Relaxed crystal structures

Lu3BC3 (Cmcm), relaxed in r2SCAN:
{"group": "Cmcm", "cell": {"a": 4.957, "b": 4.982, "c": 15.668}, "sites": [["Lu", "4c", 0, 0.0791, 0.25], ["Lu", "8f", 0, 0.4257, 0.6046], ["B", "4a", 0, 0, 0], ["C", "4c", 0, 0.5852, 0.25], ["C", "8f", 0, 0.0837, 0.0888]]}

LuB4 (P4/mbm), relaxed in r2SCAN:
{"group": "P4/mbm", "cell": {"a": 7.015, "c": 3.962}, "sites": [["Lu", "4g", 0.3196, 0.8196, 0], ["B", "4e", 0, 0, 0.2023], ["B", "4h", 0.0869, 0.5869, 0.5], ["B", "8j", 0.1768, 0.0386, 0.5]]}

B13C2 (R-3m), relaxed in r2SCAN:
{"group": "R-3m", "cell": {"a": 5.646, "c": 12.091}, "sites": [["B", "18h", 0.1717, 0.8283, 0.0249], ["B", "18h", 0.1054, 0.8946, 0.8868], ["B", "3b", 0, 0, 0.5], ["C", "6c", 0, 0, 0.3811]]}

LuB3C3 (Pm-3n), relaxed in r2SCAN:
{"group": "Pm-3n", "cell": {"a": 4.77}, "sites": [["Lu", "2a", 0, 0, 0], ["B", "6c", 0.25, 0, 0.5], ["C", "6d", 0.25, 0.5, 0]]}

Lu2B3C5 (Amm2), relaxed in r2SCAN:
{"group": "Amm2", "cell": {"a": 3.482, "b": 7.381, "c": 7.417}, "sites": [["Lu", "4d", 0, 0.2533, 0.25], ["C", "2b", 0.5, 0, 0.1418], ["B", "2b", 0.5, 0, 0.8603], ["C", "4e", 0.5, 0.1541, 0.0064], ["C", "2b", 0.5, 0, 0.3364], ["C", "2b", 0.5, 0, 0.6599], ["B", "4e", 0.5, 0.1406, 0.5018]]}

LuB2C2 (I4/mcm), relaxed in r2SCAN:
{"group": "I4/mcm", "cell": {"a": 5.297, "c": 6.928}, "sites": [["Lu", "4a", 0, 0, 0.25], ["B", "8h", 0.3642, 0.8642, 0], ["C", "8h", 0.1632, 0.6632, 0]]}
